Relaxed structures: Cmcm CaSO4(001) on R-3m Ge4As2Te7(0001)

4 cells of CaSO4(001) on 6 of Ge4As2Te7(0001), with [100] along [10-10]; the film is strained by +3.3% and +0.5% in the plane and −0.5% along its normal. The learned potential PET-MAD placed the film on the substrate, for up to three pairs of terminations. DFT then relaxed up to 6 Å on each side of the interface, with the rest of the substrate held and the rest of the film rigid, and the same atoms of each slab alone.

The interface (12 As, 24 Ca, 24 Ge, 96 O, 24 S and 42 Te atoms), relaxed in r2SCAN+rVV10:
222
Lattice="0 7.1746 0 -12.4268 0 0 0 0 56" pbc="T T F"
Te -12.425 0.001 6.604
Te -8.283 0.001 6.604
Te -4.141 0.001 6.604
Te -10.354 3.588 6.604
Te -6.212 3.588 6.604
Te -2.07 3.588 6.604
As -8.284 2.392 8.141
As -4.141 2.392 8.141
As 0.001 2.392 8.141
As -10.355 5.979 8.141
As -6.213 5.979 8.141
As -2.07 5.979 8.141
Te -10.351 1.198 9.976
Te -6.209 1.198 9.976
Te -2.067 1.198 9.976
Te -12.422 4.785 9.976
Te -8.28 4.785 9.976
Te -4.138 4.785 9.976
Ge -8.285 0 11.641
Ge -4.142 0 11.641
Ge 0 0 11.641
Ge -10.356 3.587 11.641
Ge -6.213 3.587 11.641
Ge -2.071 3.587 11.641
Te -8.285 2.392 13.437
Te -4.142 2.392 13.437
Te 0 2.392 13.437
Te -10.356 5.979 13.437
Te -6.213 5.979 13.437
Te -2.071 5.979 13.437
Ge -10.356 1.196 15.15
Ge -6.213 1.196 15.15
Ge -2.071 1.196 15.15
Ge -8.285 4.783 15.15
Ge -4.142 4.783 15.15
Ge 0 4.783 15.15
Te -8.285 0 16.91
Te -4.142 0 16.91
Te 0 0 16.91
Te -10.356 3.587 16.91
Te -6.213 3.587 16.91
Te -2.071 3.587 16.91
Ge -8.285 2.392 18.671
Ge -4.142 2.392 18.671
Ge 0 2.392 18.671
Ge -10.356 5.979 18.671
Ge -6.213 5.979 18.671
Ge -2.071 5.979 18.671
Te -10.356 1.196 20.383
Te -6.213 1.196 20.383
Te -2.071 1.196 20.383
Te -8.285 4.783 20.383
Te -4.142 4.783 20.383
Te 0 4.783 20.383
Ge -8.285 0 22.179
Ge -4.142 0 22.179
Ge 0 0 22.179
Ge -10.356 3.587 22.179
Ge -6.213 3.587 22.179
Ge -2.071 3.587 22.179
Te -10.36 5.951 23.846
Te -12.4 2.346 23.86
Te -8.329 2.379 23.879
Te -4.137 2.427 23.883
Te -6.217 5.986 23.889
Te -2.055 5.963 23.866
As -10.324 1.369 25.627
As -4.151 4.706 25.694
As -8.254 4.877 25.72
As -0.05 4.862 25.701
As -6.181 1.188 25.794
As -2.084 1.18 25.795
Te -10.341 3.548 27.231
Te -2.085 3.576 27.215
Te -6.196 3.661 27.228
Te -8.204 7.172 27.247
Te -4.163 0.113 27.284
Te -0.103 7.067 27.281
O -6.583 1.758 29.73
O -0.363 1.914 29.718
O -3.474 5.363 29.727
O -9.693 5.481 29.715
O -2.167 0.639 30.787
S -1.303 1.852 30.846
O -8.38 3.043 30.794
O -11.533 4.284 30.803
S -10.627 5.468 30.849
O -5.316 6.565 30.808
O -8.446 0.659 30.869
S -7.522 1.825 30.857
Ca -4.484 1.79 30.894
Ca -10.697 1.887 30.897
O -2.22 3.023 30.861
O -5.29 4.18 30.863
Ca -7.592 5.427 30.895
S -4.412 5.38 30.857
Ca -1.376 5.438 30.891
O -11.502 6.67 30.86
O -6.687 1.839 32.089
O -0.466 1.834 32.078
O -9.785 5.418 32.077
O -3.575 5.429 32.087
O -10.352 1.848 33.166
O -4.138 1.815 33.165
O -7.246 5.418 33.165
O -1.032 5.42 33.165
O -8.591 0.639 34.346
S -9.456 1.838 34.349
S -3.243 1.825 34.349
O -2.38 3.026 34.346
O -11.695 4.223 34.349
S -6.35 5.419 34.349
S -0.137 5.42 34.349
O -2.373 0.629 34.357
Ca -6.329 1.835 34.358
Ca -0.117 1.832 34.355
O -8.59 3.036 34.358
O -5.482 4.221 34.352
Ca -9.437 5.426 34.355
Ca -3.223 5.414 34.357
O -11.698 6.62 34.352
O -5.485 6.618 34.352
O -10.359 1.83 35.525
O -4.146 1.83 35.525
O -7.252 5.417 35.525
O -1.039 5.417 35.525
O -6.69 1.854 36.652
O -0.476 1.854 36.652
O -9.797 5.441 36.652
O -3.583 5.441 36.652
O -8.47 0.673 37.823
O -2.256 0.673 37.823
Ca -10.729 1.861 37.823
S -7.598 1.865 37.822
Ca -4.515 1.861 37.823
S -1.385 1.865 37.822
O -8.474 3.057 37.823
O -2.261 3.057 37.823
O -11.577 4.26 37.823
O -5.363 4.26 37.823
Ca -7.622 5.448 37.823
Ca -1.409 5.448 37.823
S -10.705 5.452 37.822
S -4.492 5.452 37.822
O -11.581 6.645 37.823
O -5.368 6.645 37.823
O -6.69 1.854 38.993
O -0.476 1.854 38.993
O -9.796 5.441 38.993
O -3.583 5.441 38.993
O -10.358 1.828 40.121
O -4.145 1.828 40.121
O -7.251 5.416 40.121
O -1.038 5.416 40.121
O -8.576 0.625 41.294
O -2.362 0.625 41.294
S -9.451 1.819 41.292
Ca -6.321 1.818 41.292
S -3.237 1.819 41.292
Ca -0.107 1.818 41.292
O -8.578 3.01 41.291
O -2.365 3.01 41.291
O -11.682 4.213 41.294
O -5.469 4.213 41.294
Ca -9.427 5.405 41.292
S -6.344 5.406 41.292
Ca -3.214 5.405 41.292
S -0.13 5.406 41.292
O -11.685 6.597 41.291
O -5.471 6.597 41.291
O -10.359 1.83 42.462
O -4.146 1.83 42.462
O -7.252 5.417 42.462
O -1.039 5.417 42.462
O -6.69 1.854 43.59
O -0.476 1.854 43.59
O -9.797 5.441 43.59
O -3.583 5.441 43.59
O -8.458 0.65 44.757
O -2.245 0.65 44.757
Ca -10.72 1.847 44.77
Ca -4.507 1.847 44.77
S -7.596 1.85 44.761
S -1.383 1.85 44.761
O -8.465 3.046 44.757
O -2.252 3.046 44.757
O -11.565 4.237 44.757
O -5.351 4.237 44.757
S -10.703 5.438 44.761
Ca -7.613 5.435 44.77
S -4.489 5.438 44.761
Ca -1.4 5.435 44.77
O -11.572 6.633 44.757
O -5.359 6.633 44.757
O -6.704 1.853 45.948
O -0.491 1.853 45.948
O -9.811 5.44 45.948
O -3.598 5.44 45.948
O -10.354 1.837 47.051
O -4.141 1.837 47.051
O -7.247 5.424 47.051
O -1.034 5.424 47.051
Ca -6.337 1.837 48.206
Ca -0.124 1.837 48.206
Ca -9.444 5.424 48.206
Ca -3.23 5.424 48.206
O -8.635 0.647 48.318
O -2.422 0.647 48.318
S -9.531 1.838 48.299
S -3.317 1.838 48.299
O -8.638 3.03 48.32
O -2.425 3.03 48.32
O -11.742 4.234 48.318
O -5.528 4.234 48.318
S -6.424 5.425 48.299
S -0.211 5.425 48.299
O -11.745 6.617 48.32
O -5.532 6.617 48.32
O -10.475 1.836 49.418
O -4.261 1.836 49.418
O -7.368 5.423 49.418
O -1.155 5.423 49.418

The strained slab of Cmcm CaSO4(001) alone (24 Ca, 96 O and 24 S atoms), relaxed in r2SCAN+rVV10:
144
Lattice="0 7.1746 0 -12.4268 0 0 0 0 33.6" pbc="T T F"
O -6.559 1.823 6.939
O -0.346 1.823 6.94
O -9.666 5.411 6.939
O -3.453 5.411 6.94
O -8.393 0.63 8.046
O -2.18 0.63 8.046
O -8.394 3.016 8.045
O -2.181 3.015 8.045
O -11.5 4.218 8.046
O -5.286 4.218 8.046
O -11.501 6.603 8.045
O -5.287 6.603 8.045
S -7.499 1.823 8.063
S -1.286 1.823 8.063
S -10.606 5.411 8.063
S -4.392 5.411 8.063
Ca -10.695 1.823 8.151
Ca -4.482 1.823 8.151
Ca -7.588 5.41 8.151
Ca -1.375 5.41 8.151
O -6.671 1.824 9.306
O -0.458 1.824 9.306
O -9.778 5.411 9.306
O -3.565 5.411 9.306
O -10.341 1.825 10.411
O -4.128 1.825 10.411
O -7.234 5.412 10.411
O -1.021 5.412 10.411
O -8.576 0.629 11.596
O -2.363 0.629 11.596
S -9.444 1.827 11.594
Ca -6.322 1.828 11.589
S -3.231 1.826 11.594
Ca -0.109 1.828 11.589
O -8.58 3.026 11.594
O -2.366 3.026 11.594
O -11.683 4.216 11.596
O -5.47 4.216 11.596
Ca -9.429 5.415 11.589
S -6.338 5.414 11.594
Ca -3.215 5.415 11.589
S -0.124 5.414 11.594
O -11.686 6.614 11.594
O -5.473 6.613 11.594
O -10.347 1.825 12.768
O -4.134 1.825 12.768
O -7.24 5.412 12.768
O -1.027 5.412 12.768
O -6.678 1.849 13.895
O -0.464 1.849 13.895
O -9.785 5.437 13.895
O -3.571 5.437 13.895
O -8.458 0.668 15.066
O -2.244 0.668 15.066
Ca -10.717 1.856 15.066
S -7.586 1.86 15.066
Ca -4.503 1.856 15.066
S -1.373 1.86 15.066
O -8.462 3.053 15.066
O -2.249 3.053 15.066
O -11.565 4.256 15.066
O -5.351 4.256 15.066
S -10.693 5.447 15.066
Ca -7.61 5.444 15.066
S -4.48 5.447 15.066
Ca -1.397 5.444 15.066
O -11.569 6.64 15.066
O -5.356 6.64 15.066
O -6.678 1.849 16.236
O -0.464 1.849 16.236
O -9.784 5.436 16.236
O -3.571 5.436 16.236
O -10.346 1.824 17.364
O -4.133 1.824 17.364
O -7.239 5.411 17.364
O -1.026 5.411 17.364
O -8.564 0.621 18.537
O -2.35 0.621 18.537
S -9.439 1.814 18.535
Ca -6.309 1.813 18.535
S -3.225 1.814 18.535
Ca -0.095 1.813 18.535
O -8.566 3.006 18.534
O -2.353 3.006 18.534
O -11.67 4.208 18.537
O -5.457 4.208 18.537
Ca -9.415 5.4 18.535
S -6.332 5.401 18.535
Ca -3.202 5.4 18.535
S -0.118 5.401 18.535
O -11.673 6.593 18.534
O -5.459 6.593 18.534
O -10.347 1.825 19.705
O -4.134 1.825 19.705
O -7.24 5.412 19.705
O -1.027 5.412 19.705
O -6.678 1.849 20.833
O -0.464 1.849 20.833
O -9.785 5.437 20.833
O -3.571 5.437 20.833
O -8.446 0.646 22.001
O -2.233 0.646 22.001
Ca -10.708 1.843 22.014
S -7.584 1.846 22.005
Ca -4.495 1.843 22.014
S -1.371 1.846 22.005
O -8.453 3.041 22
O -2.24 3.041 22
O -11.553 4.233 22.001
O -5.339 4.233 22.001
S -10.691 5.433 22.005
Ca -7.601 5.43 22.014
S -4.477 5.433 22.005
Ca -1.388 5.43 22.014
O -11.56 6.629 22
O -5.347 6.629 22
O -6.692 1.849 23.191
O -0.479 1.849 23.191
O -9.799 5.436 23.191
O -3.586 5.436 23.191
O -10.342 1.832 24.294
O -4.129 1.832 24.294
O -7.236 5.42 24.294
O -1.022 5.42 24.294
Ca -6.325 1.832 25.449
Ca -0.112 1.832 25.449
Ca -9.432 5.419 25.449
Ca -3.218 5.419 25.449
S -9.519 1.833 25.542
S -3.305 1.833 25.542
S -6.412 5.42 25.542
S -0.199 5.42 25.542
O -8.623 0.642 25.562
O -2.41 0.642 25.562
O -8.626 3.026 25.563
O -2.413 3.026 25.563
O -11.73 4.23 25.562
O -5.516 4.23 25.562
O -11.733 6.613 25.563
O -5.52 6.613 25.563
O -10.463 1.831 26.662
O -4.25 1.831 26.662
O -7.356 5.418 26.662
O -1.143 5.418 26.662
